Relaxed point defects in Ge7Si2Ni18 (R3m)

Each is one defect in a periodic cell, named by the atoms that it adds and removes. Nearby atoms may have rearranged, and its site needn't be the most stable one. Unless it was free, the lattice is the bulk crystal's, which may come from another functional.

One interstitial C atom (CGe7Ni18Si2), relaxed in r2SCAN with the lattice free:
28
Lattice="5.5591 -3.143 -3.0607 -5.5591 -3.143 -3.0607 0 6.3026 -3.0789" pbc="T T T"
Ni 0 -1.592 -7.578
Ni -1.355 0.947 -7.512
Ni 1.355 0.947 -7.512
Ni 0 -3.902 -6.33
Ni -2.071 -1.13 -6.074
Ni 2.071 -1.13 -6.074
Ni -3.422 2.061 -6.101
Ni 3.421 2.061 -6.101
Si 0 -0.07 -5.869
Ni 0 2.317 -5.773
Ge -2.081 -3.116 -4.698
Ge 2.08 -3.116 -4.698
Ge -3.742 0.055 -4.681
Ge 3.742 0.055 -4.681
Ni 0 -1.977 -4.554
C 0 -3.923 -4.494
Ni -1.618 0.92 -4.512
Ni 1.618 0.92 -4.512
Ge -1.928 3.259 -4.544
Ge 1.928 3.259 -4.544
Si 0 -0.067 -3.268
Ni -2.14 -1.244 -3.178
Ni 2.14 -1.244 -3.178
Ni 0 2.48 -3.165
Ni -1.377 0.871 -1.751
Ni 1.377 0.871 -1.751
Ni 0 -1.675 -1.678
Ge 0 -0.034 -0.069
